Relaxed structures from a DFT study of interstitial H near the interface of nitrided SiO2 on 4H-SiC(11-20)

They can include metastable forms and reference structures, such as a clean host or a free molecule. Learned potentials proposed many of the starting structures, and made any amorphous part.

A periodic cell (C68H5N12O60Si107, net moment 1 μB), relaxed in r2SCAN:
252
Lattice="10.6618 0 0 0 10.0772 0 0.2082 1.0451 27.3764" pbc="T T T"
H 8.624 8.208 0.092
Si 2.632 0.177 0.605
C 2.718 2.133 0.57
Si 0.944 2.878 0.643
Si 8.016 0.404 0.722
Si 9.949 5.367 0.691
Si 6.183 7.819 0.699
C 6.295 9.696 0.698
Si 6.257 2.859 0.789
Si 4.576 5.293 0.784
Si 0.956 7.845 0.783
N 7.838 2.158 0.924
N 0.875 4.64 0.858
N 6.201 4.611 0.902
N 4.607 7.042 0.923
N 10.036 7.119 0.924
N 1.002 9.606 0.858
C 0.034 2.131 2.139
C 8.926 4.669 2.13
C 7.19 7.174 2.149
C 3.612 9.663 2.135
Si 0.07 0.244 2.179
Si 5.371 0.268 2.202
Si 3.575 2.748 2.21
Si 8.9 2.779 2.183
C 3.575 4.644 2.227
Si 1.814 5.274 2.212
Si 7.155 5.288 2.201
C 1.871 7.155 2.235
Si 3.64 7.758 2.221
Si 8.961 7.815 2.171
C 8.959 9.716 2.167
C 5.338 2.151 2.251
Si 2.713 0.224 3.718
Si 8.062 0.257 3.742
C 2.685 2.123 3.734
Si 0.909 2.757 3.729
Si 9.812 5.291 3.731
C 9.817 7.193 3.748
Si 6.29 7.804 3.735
C 0.932 9.692 3.747
C 6.28 9.696 3.732
C 8.055 2.158 3.759
Si 6.262 2.772 3.768
C 0.925 4.65 3.755
C 6.277 4.666 3.764
Si 4.487 5.279 3.769
C 4.51 7.18 3.777
Si 0.945 7.799 3.762
Si 0.052 0.246 5.289
Si 5.387 0.245 5.276
C 0.041 2.139 5.282
C 5.373 2.14 5.294
Si 3.591 2.757 5.282
Si 8.93 2.768 5.296
C 3.595 4.647 5.296
C 8.931 4.658 5.279
Si 1.818 5.279 5.292
Si 7.156 5.29 5.295
C 1.832 7.176 5.295
C 7.167 7.184 5.279
Si 3.611 7.803 5.298
Si 8.941 7.807 5.288
C 3.606 9.692 5.271
C 8.937 9.695 5.284
C 2.708 2.139 6.827
C 8.04 2.144 6.835
Si 0.932 2.763 6.823
Si 6.262 2.768 6.829
C 0.933 4.652 6.83
C 6.266 4.657 6.832
Si 4.488 5.283 6.832
Si 9.822 5.287 6.822
C 4.495 7.18 6.836
C 9.827 7.181 6.826
Si 0.942 7.803 6.828
Si 6.272 7.806 6.818
C 0.939 9.692 6.833
C 6.269 9.694 6.817
Si 2.714 10.323 6.82
Si 8.047 10.326 6.824
C 5.372 2.144 8.361
C 10.705 2.14 8.365
Si 3.596 2.766 8.37
Si 8.928 2.765 8.373
C 3.598 4.654 8.368
C 8.931 4.654 8.363
Si 1.822 5.284 8.365
Si 7.156 5.289 8.365
C 1.831 7.179 8.36
C 7.163 7.182 8.352
Si 3.607 7.806 8.371
Si 8.939 7.804 8.36
C 3.602 9.695 8.365
C 8.936 9.694 8.364
Si 5.38 10.327 8.354
Si 10.712 10.323 8.376
C 2.704 2.142 9.918
C 8.035 2.143 9.916
Si 0.924 2.76 9.908
Si 6.258 2.77 9.896
C 0.93 4.65 9.902
C 6.265 4.659 9.902
Si 4.491 5.288 9.902
Si 9.816 5.282 9.904
C 4.502 7.185 9.909
C 9.831 7.177 9.894
Si 0.948 7.801 9.897
Si 6.279 7.808 9.889
C 0.939 9.691 9.927
C 6.271 9.696 9.884
Si 2.716 10.323 9.914
Si 8.049 10.325 9.904
C 10.697 2.136 11.446
C 5.374 2.155 11.428
C 3.611 4.664 11.44
Si 1.825 5.275 11.434
Si 7.143 5.293 11.441
C 1.842 7.182 11.42
C 7.17 7.19 11.419
Si 8.958 7.806 11.429
C 8.933 9.698 11.446
Si 5.391 10.331 11.417
Si 3.585 2.772 11.461
Si 8.912 2.754 11.467
C 8.916 4.648 11.451
Si 3.623 7.806 11.454
C 3.604 9.703 11.46
Si 10.71 10.316 11.48
C 8.011 2.134 13.046
C 2.658 2.152 13.043
Si 0.883 2.729 13.015
Si 6.243 2.779 12.985
C 0.923 4.633 12.981
C 6.258 4.669 13.019
Si 4.474 5.297 13.001
Si 9.836 5.291 12.963
C 4.546 7.18 13.02
C 9.881 7.178 12.961
Si 0.988 7.796 12.977
Si 6.312 7.805 12.979
C 6.285 9.7 12.955
Si 2.698 10.344 13.01
Si 8.062 10.306 13.014
C 0.943 9.684 13.082
N 2.006 7.114 14.243
N 10.567 2.013 14.329
N 5.216 2.15 14.262
N 3.484 4.634 14.317
N 7.316 7.146 14.279
Si 1.874 5.378 14.415
Si 8.929 7.825 14.441
N 9.002 9.587 14.352
Si 5.34 10.463 14.375
Si 8.983 2.773 14.543
Si 3.634 2.881 14.473
Si 7.232 5.387 14.468
Si 3.581 7.829 14.484
C 3.643 9.694 14.487
C 8.989 4.676 14.551
Si 10.591 10.337 14.567
H 3.133 10.05 15.393
O 6.343 10.121 15.583
O 0.91 5.161 15.734
H 8.404 2.278 15.811
O 6.446 4.937 15.807
O 9.636 7.119 15.752
Si 9.971 5.508 15.921
O 4.171 7.326 15.912
O 3.132 2.529 16.001
O 0.433 9.904 16.083
O 4.141 4.69 17.133
Si 5.725 5.056 17.23
Si 6.389 10.021 17.165
Si 3.322 3.327 17.418
O 9.531 5.063 17.415
Si 4.63 7.602 17.435
O 5.13 9.126 17.628
O 7.769 9.34 17.587
Si 0.522 9.979 17.716
O 6.406 1.418 17.775
O 5.831 6.571 17.77
O 0.376 1.45 18.128
O 1.888 3.582 18.089
O 6.397 4.005 18.248
O 1.948 9.443 18.26
O 4.21 2.507 18.509
O 3.419 7.344 18.473
O 10.073 9.147 18.573
Si 5.819 2.571 18.713
Si 0.931 2.665 19.019
Si 9.864 5.029 18.996
Si 8.519 9.285 19.01
O 0.426 6.05 19.323
Si 2.735 8.522 19.341
O 10.309 3.543 19.452
O 7.877 8.028 19.795
O 8.608 5.498 19.915
O 8.256 10.594 19.939
O 3.928 9.341 20.057
O 6.295 2.338 20.222
O 1.798 2.155 20.281
O 1.775 7.925 20.502
Si 0.651 6.801 20.745
Si 8.423 6.874 20.773
Si 7.198 1.213 20.957
O 9.89 7.416 21.232
Si 4.548 9.795 21.472
O 6.134 10.159 21.452
Si 2.334 1.838 21.757
O 3.734 1.053 21.852
O 1.03 5.732 21.909
O 7.458 6.641 22.037
O 8.052 1.974 22.108
O 1.162 0.971 22.479
O 4.289 8.592 22.521
O 2.621 3.175 22.632
O 9.673 4.136 22.64
O 6.99 4.231 22.924
Si 8.316 3.292 23.022
Si 10.831 5.174 23.169
Si 6.83 5.805 23.29
O 5.298 6.325 23.556
Si 4.939 7.905 23.827
O 10.163 6.384 23.981
O 6.393 8.569 24.017
Si 1.003 10.848 24.076
Si 2.295 3.401 24.202
O 1.189 4.56 24.254
O 10.113 10.719 24.439
O 8.568 2.799 24.55
O 1.893 9.596 24.536
O 7.677 5.982 24.67
O 1.62 2.069 24.825
O 3.585 3.747 25.095
Si 9.078 6.664 25.125
O 4.01 8.246 25.123
O 8.852 8.262 25.08
O 7.551 10.537 25.068
Si 8.886 1.357 25.198
Si 7.396 8.945 25.202
Si 2.851 9.185 25.77
Si 4.034 3.998 26.624
O 9.524 6.131 26.59
O 6.774 8.374 26.576
O 3.39 10.504 26.615
O 9.191 1.422 26.776
O 5.587 3.481 26.834
H 0.408 3.619 26.784
O 1.901 8.372 26.802
O 4.101 5.627 26.85
H 5.963 11.095 27.188

A periodic cell (C68H5N12O60Si107, charge +1), relaxed in HSE06:
252
Lattice="10.6618 0 0 0 10.0772 0 0.2082 1.0451 27.3764" pbc="T T T"
Si 2.651 0.182 0.611
C 2.73 2.132 0.577
Si 8 0.41 0.735
Si 0.958 2.857 0.655
Si 9.95 5.28 0.694
Si 6.179 7.826 0.729
C 6.291 9.696 0.72
Si 6.258 2.854 0.799
Si 4.587 5.282 0.795
N 9.981 7.173 0.817
Si 1.021 7.877 0.788
N 7.848 2.154 0.921
N 0.879 4.631 0.871
N 6.21 4.607 0.914
N 4.618 7.036 0.925
N 1.014 9.613 0.867
C 0.038 2.123 2.146
C 8.932 4.663 2.136
C 3.614 9.657 2.14
Si 0.077 0.24 2.195
Si 5.371 0.266 2.22
Si 3.582 2.742 2.219
Si 8.905 2.762 2.195
C 3.581 4.64 2.234
Si 1.823 5.256 2.229
Si 7.153 5.281 2.216
C 1.857 7.141 2.231
C 7.195 7.172 2.162
Si 3.648 7.752 2.225
Si 8.93 7.836 2.249
C 8.957 9.709 2.164
C 5.344 2.147 2.259
Si 2.719 0.219 3.726
C 2.69 2.116 3.735
Si 0.917 2.745 3.74
Si 9.824 5.27 3.743
C 9.837 7.176 3.728
C 0.937 9.685 3.749
C 6.282 9.691 3.738
Si 8.059 0.255 3.754
C 8.059 2.152 3.76
Si 6.265 2.767 3.777
C 0.933 4.64 3.759
C 6.284 4.661 3.768
Si 4.492 5.271 3.778
C 4.508 7.172 3.775
Si 0.959 7.798 3.773
Si 6.285 7.801 3.753
Si 0.058 0.239 5.298
Si 5.39 0.24 5.287
C 0.046 2.131 5.281
C 5.377 2.134 5.294
Si 3.597 2.748 5.288
Si 8.937 2.759 5.303
C 3.603 4.638 5.296
C 8.937 4.651 5.275
Si 1.828 5.269 5.3
Si 7.162 5.282 5.302
C 1.839 7.167 5.289
C 7.174 7.176 5.276
Si 3.617 7.797 5.305
Si 8.945 7.8 5.291
C 3.611 9.684 5.269
C 8.944 9.686 5.277
C 2.713 2.131 6.823
C 8.045 2.135 6.828
Si 0.939 2.754 6.827
Si 6.268 2.76 6.832
C 0.94 4.643 6.824
C 6.273 4.649 6.827
Si 4.496 5.275 6.835
Si 9.831 5.278 6.824
C 4.504 7.171 6.828
C 9.837 7.172 6.81
Si 0.95 7.796 6.829
Si 6.279 7.799 6.821
C 0.946 9.684 6.828
C 6.276 9.686 6.814
Si 2.72 10.316 6.824
Si 8.052 10.318 6.827
C 1.841 7.17 8.348
C 7.173 7.173 8.341
C 5.378 2.135 8.352
C 10.711 2.131 8.356
Si 3.603 2.757 8.37
Si 8.936 2.756 8.371
C 3.606 4.646 8.359
C 8.938 4.645 8.353
Si 1.831 5.276 8.364
Si 7.165 5.28 8.363
Si 3.615 7.797 8.369
Si 8.947 7.796 8.354
C 3.61 9.687 8.356
C 8.944 9.685 8.354
Si 5.386 10.319 8.354
Si 10.719 10.315 8.376
C 2.711 2.133 9.907
C 8.042 2.134 9.902
Si 0.932 2.751 9.902
Si 6.266 2.762 9.889
C 0.938 4.641 9.889
C 6.273 4.65 9.89
Si 4.5 5.28 9.895
Si 9.825 5.273 9.897
C 4.513 7.176 9.896
C 9.842 7.168 9.876
Si 0.957 7.793 9.887
Si 6.288 7.8 9.881
C 0.948 9.682 9.916
C 6.28 9.687 9.874
Si 2.723 10.315 9.908
Si 8.056 10.317 9.898
C 5.381 2.146 11.412
C 10.703 2.126 11.429
C 8.924 4.638 11.434
C 3.62 4.655 11.424
Si 1.835 5.266 11.422
Si 7.152 5.285 11.431
C 1.854 7.172 11.4
C 7.182 7.18 11.401
Si 3.634 7.797 11.444
Si 8.967 7.798 11.415
C 3.614 9.694 11.445
C 8.943 9.689 11.43
Si 5.4 10.322 11.409
Si 8.92 2.744 11.456
Si 3.593 2.763 11.453
Si 10.719 10.307 11.472
Si 9.846 5.283 12.945
C 9.895 7.169 12.936
C 6.298 9.691 12.941
C 2.666 2.143 13.026
C 8.02 2.125 13.026
Si 0.89 2.718 12.998
Si 6.251 2.769 12.967
C 0.931 4.622 12.959
C 6.267 4.66 13.002
Si 4.482 5.288 12.985
C 4.558 7.171 13.002
Si 1 7.787 12.957
Si 6.324 7.796 12.961
Si 2.708 10.336 12.993
Si 8.074 10.298 13
C 0.954 9.676 13.066
N 5.221 2.14 14.235
N 2.02 7.103 14.212
N 7.332 7.136 14.249
N 10.573 2.001 14.303
N 3.49 4.624 14.291
N 9.015 9.576 14.328
Si 1.884 5.371 14.39
Si 7.246 5.381 14.448
Si 8.941 7.815 14.413
Si 5.348 10.457 14.359
Si 8.994 2.766 14.52
Si 3.644 2.874 14.456
C 9.001 4.669 14.528
Si 3.59 7.822 14.465
C 3.652 9.687 14.465
Si 10.599 10.329 14.553
H 3.144 10.042 15.37
O 6.342 10.122 15.576
O 0.919 5.16 15.703
O 9.648 7.112 15.719
H 8.417 2.273 15.787
O 6.465 4.942 15.79
Si 9.984 5.506 15.895
O 4.168 7.326 15.896
O 3.155 2.527 15.985
O 0.439 9.909 16.073
O 4.16 4.684 17.105
Si 5.739 5.056 17.209
Si 6.38 10.018 17.157
Si 3.342 3.326 17.4
O 9.55 5.074 17.391
Si 4.628 7.597 17.417
O 5.121 9.122 17.609
O 7.751 9.335 17.597
O 5.832 6.57 17.748
Si 0.53 9.975 17.706
O 6.404 1.413 17.769
O 0.411 1.444 18.122
O 1.909 3.579 18.071
O 6.411 4.006 18.227
O 1.942 9.419 18.265
O 4.225 2.517 18.498
O 3.424 7.333 18.458
O 10.066 9.164 18.555
Si 5.832 2.577 18.698
Si 0.947 2.671 19
Si 9.874 5.027 18.969
Si 8.519 9.292 19.007
O 0.436 6.037 19.319
Si 2.739 8.499 19.335
O 10.317 3.541 19.417
O 7.899 8.033 19.804
O 8.619 5.496 19.888
O 8.26 10.595 19.945
O 3.934 9.304 20.065
O 6.313 2.349 20.209
O 1.798 2.185 20.283
O 1.787 7.899 20.502
Si 0.661 6.78 20.739
Si 8.437 6.861 20.755
Si 7.202 1.221 20.95
O 9.901 7.383 21.241
O 6.134 10.174 21.45
Si 4.556 9.791 21.463
Si 2.345 1.847 21.743
O 3.726 1.039 21.834
O 1.039 5.711 21.906
O 7.468 6.615 22.021
O 8.049 1.972 22.118
O 1.168 0.994 22.479
O 4.322 8.608 22.543
O 2.659 3.168 22.634
O 9.677 4.127 22.67
Si 8.323 3.277 23.037
O 7.001 4.219 22.961
Si 0.187 5.158 23.163
Si 6.838 5.8 23.276
O 5.306 6.315 23.55
Si 4.95 7.89 23.832
O 10.197 6.37 23.997
O 6.415 8.509 24.075
Si 1.028 10.859 24.067
Si 2.322 3.397 24.192
O 1.207 4.546 24.249
O 1.912 9.602 24.529
O 10.148 10.715 24.468
O 8.582 2.779 24.569
O 7.69 6.003 24.659
O 1.653 2.068 24.826
O 7.569 10.511 25.02
O 3.598 3.752 25.104
Si 9.096 6.647 25.109
O 4.022 8.242 25.133
O 8.907 8.256 25.148
Si 8.895 1.332 25.193
Si 7.433 8.93 25.216
Si 2.865 9.191 25.755
Si 4.046 3.999 26.626
O 9.53 6.13 26.595
O 3.395 10.494 26.63
O 6.918 8.415 26.653
O 9.152 1.297 26.79
O 5.594 3.479 26.847
H 0.418 3.617 26.795
O 1.891 8.388 26.791
O 4.111 5.623 26.866
H 5.962 11.088 27.205
H 9.748 8.511 27.313

A periodic cell (C68H5N12O60Si107, net moment 1 μB), relaxed in HSE06:
252
Lattice="10.6618 0 0 0 10.0772 0 0.2082 1.0451 27.3764" pbc="T T T"
Si 2.625 0.183 0.627
C 2.715 2.142 0.59
Si 8.006 0.412 0.746
Si 0.942 2.891 0.663
Si 9.947 5.396 0.698
Si 6.194 7.823 0.732
C 6.295 9.697 0.723
Si 6.254 2.861 0.806
Si 4.584 5.293 0.805
Si 0.935 7.852 0.794
N 7.838 2.159 0.934
N 6.203 4.611 0.922
N 0.869 4.652 0.876
N 4.624 7.043 0.933
N 10.011 7.143 0.921
N 1 9.613 0.877
C 8.927 4.676 2.138
C 3.612 9.667 2.148
Si 0.068 0.246 2.191
Si 5.369 0.27 2.219
C 0.031 2.135 2.152
Si 3.573 2.752 2.223
Si 8.901 2.784 2.194
C 3.574 4.649 2.242
Si 1.811 5.281 2.223
Si 7.158 5.291 2.217
C 1.872 7.161 2.24
C 7.203 7.178 2.17
Si 3.643 7.76 2.228
Si 8.977 7.805 2.198
C 8.956 9.708 2.172
C 5.336 2.152 2.265
Si 2.712 0.226 3.726
Si 8.062 0.256 3.747
C 2.683 2.124 3.743
Si 0.909 2.759 3.737
Si 9.815 5.29 3.738
Si 6.294 7.805 3.746
C 6.28 9.698 3.743
C 8.055 2.158 3.765
Si 6.263 2.774 3.777
C 0.927 4.652 3.763
C 6.278 4.668 3.774
Si 4.488 5.282 3.778
C 4.514 7.182 3.783
C 9.826 7.191 3.763
Si 0.952 7.801 3.769
C 0.932 9.694 3.756
Si 0.052 0.247 5.295
Si 5.387 0.246 5.283
C 0.04 2.14 5.287
C 5.372 2.141 5.299
Si 3.591 2.757 5.286
Si 8.93 2.768 5.3
C 3.597 4.647 5.302
C 8.932 4.658 5.282
Si 1.82 5.28 5.296
Si 7.158 5.29 5.301
C 1.837 7.177 5.299
C 7.171 7.184 5.286
Si 3.614 7.804 5.302
Si 8.944 7.807 5.295
C 3.607 9.693 5.276
C 8.938 9.696 5.287
C 2.707 2.139 6.828
C 8.039 2.144 6.835
Si 0.932 2.763 6.824
Si 6.262 2.768 6.83
C 0.934 4.652 6.83
C 6.267 4.657 6.833
Si 4.49 5.283 6.833
Si 9.824 5.287 6.822
C 4.499 7.179 6.836
C 9.832 7.181 6.827
Si 0.945 7.803 6.828
Si 6.274 7.806 6.819
C 0.94 9.692 6.834
C 6.271 9.694 6.819
Si 2.715 10.323 6.821
Si 8.047 10.327 6.824
C 7.167 7.181 8.349
C 5.371 2.143 8.358
C 10.705 2.139 8.361
Si 3.596 2.765 8.368
Si 8.929 2.764 8.37
C 3.599 4.654 8.365
C 8.932 4.653 8.359
Si 1.824 5.284 8.362
Si 7.158 5.288 8.362
C 1.835 7.178 8.356
Si 3.609 7.805 8.368
Si 8.941 7.804 8.357
C 3.603 9.695 8.362
C 8.938 9.693 8.361
Si 5.38 10.327 8.352
Si 10.713 10.323 8.375
C 2.703 2.14 9.912
C 8.034 2.141 9.908
Si 0.925 2.759 9.901
Si 6.258 2.769 9.889
C 0.931 4.648 9.894
C 6.266 4.657 9.896
Si 4.493 5.287 9.895
Si 9.818 5.28 9.897
C 4.506 7.184 9.902
C 9.835 7.176 9.886
Si 0.951 7.8 9.888
Si 6.281 7.807 9.882
C 0.941 9.69 9.922
C 6.273 9.694 9.879
Si 2.716 10.322 9.907
Si 8.049 10.325 9.897
C 10.695 2.133 11.434
C 5.373 2.153 11.417
C 8.916 4.646 11.438
C 3.612 4.662 11.428
Si 1.827 5.273 11.422
Si 7.145 5.291 11.431
C 1.847 7.179 11.407
C 7.174 7.188 11.407
Si 3.626 7.804 11.444
Si 8.96 7.805 11.417
C 3.606 9.701 11.45
C 8.935 9.697 11.436
Si 5.393 10.329 11.409
Si 3.585 2.77 11.452
Si 8.912 2.751 11.456
Si 10.711 10.314 11.473
Si 9.838 5.289 12.945
C 9.887 7.175 12.943
C 6.29 9.698 12.945
C 2.657 2.149 13.03
C 8.011 2.131 13.031
Si 0.881 2.724 12.999
Si 6.242 2.775 12.969
C 0.922 4.629 12.964
C 6.258 4.666 13.006
Si 4.473 5.295 12.986
C 4.551 7.177 13.006
Si 0.992 7.794 12.959
Si 6.316 7.802 12.962
Si 2.7 10.343 12.994
Si 8.067 10.304 13.001
C 0.945 9.683 13.072
N 5.213 2.146 14.241
N 2.011 7.109 14.219
N 10.565 2.008 14.309
N 3.481 4.63 14.296
N 7.323 7.143 14.255
N 9.007 9.583 14.335
Si 1.874 5.377 14.392
Si 7.237 5.388 14.449
Si 8.933 7.821 14.416
Si 5.34 10.462 14.36
Si 8.986 2.772 14.521
Si 3.635 2.88 14.457
C 8.992 4.675 14.529
Si 3.582 7.828 14.465
C 3.643 9.693 14.468
Si 10.591 10.335 14.558
H 3.135 10.048 15.373
O 6.328 10.123 15.581
O 0.909 5.167 15.707
O 9.637 7.118 15.725
H 8.409 2.281 15.79
O 6.455 4.949 15.793
Si 9.973 5.511 15.895
O 4.16 7.33 15.897
O 3.141 2.533 15.986
O 0.43 9.916 16.081
O 4.147 4.687 17.109
Si 5.726 5.059 17.21
Si 6.365 10.019 17.162
Si 3.327 3.33 17.402
O 9.53 5.073 17.388
Si 4.614 7.599 17.42
O 5.105 9.124 17.614
O 7.734 9.334 17.604
Si 0.518 9.976 17.716
O 6.389 1.415 17.769
O 5.818 6.572 17.752
O 0.407 1.445 18.136
O 1.896 3.581 18.078
O 6.396 4.006 18.226
O 1.925 9.411 18.278
O 4.211 2.518 18.497
O 3.407 7.327 18.455
O 10.048 9.167 18.557
Si 5.817 2.578 18.701
Si 0.935 2.676 19.014
Si 9.853 5.031 18.966
Si 8.502 9.294 19.015
O 0.415 6.042 19.306
Si 2.724 8.486 19.345
O 10.298 3.544 19.411
O 7.881 8.036 19.811
O 8.6 5.504 19.884
O 8.247 10.602 19.945
O 3.921 9.284 20.072
O 6.296 2.349 20.208
O 1.78 2.201 20.302
O 1.776 7.875 20.508
Si 0.639 6.765 20.738
Si 8.418 6.863 20.766
Si 7.184 1.222 20.955
O 9.887 7.388 21.232
O 6.121 10.165 21.434
Si 4.543 9.786 21.469
O 3.725 1.047 21.807
Si 2.338 1.85 21.759
O 0.994 5.672 21.884
O 7.454 6.612 22.027
O 8.016 1.974 22.123
O 1.176 0.984 22.492
O 2.667 3.165 22.649
O 4.309 8.619 22.558
O 9.64 4.117 22.656
O 6.971 4.226 22.965
Si 8.288 3.278 23.05
Si 10.811 5.14 23.164
Si 6.832 5.808 23.302
O 5.303 6.332 23.569
H 2.58 6.766 23.605
Si 4.938 7.907 23.858
O 10.179 6.361 23.985
O 6.401 8.535 24.071
Si 1.022 10.851 24.087
Si 2.312 3.394 24.209
O 1.17 4.515 24.237
O 1.903 9.596 24.548
O 10.135 10.74 24.459
O 8.556 2.783 24.573
O 7.694 5.994 24.669
O 1.659 2.059 24.836
O 7.561 10.521 25.037
O 3.578 3.773 25.118
Si 9.1 6.663 25.127
O 8.887 8.261 25.068
Si 8.886 1.34 25.209
O 4.032 8.278 25.163
Si 7.432 8.934 25.217
Si 2.851 9.198 25.794
Si 4.032 4.008 26.647
O 9.54 6.135 26.593
O 6.906 8.41 26.644
O 3.383 10.516 26.639
O 9.155 1.341 26.795
H 0.413 3.628 26.802
O 1.895 8.389 26.818
O 5.582 3.486 26.855
O 4.106 5.632 26.875
H 5.965 11.088 27.209
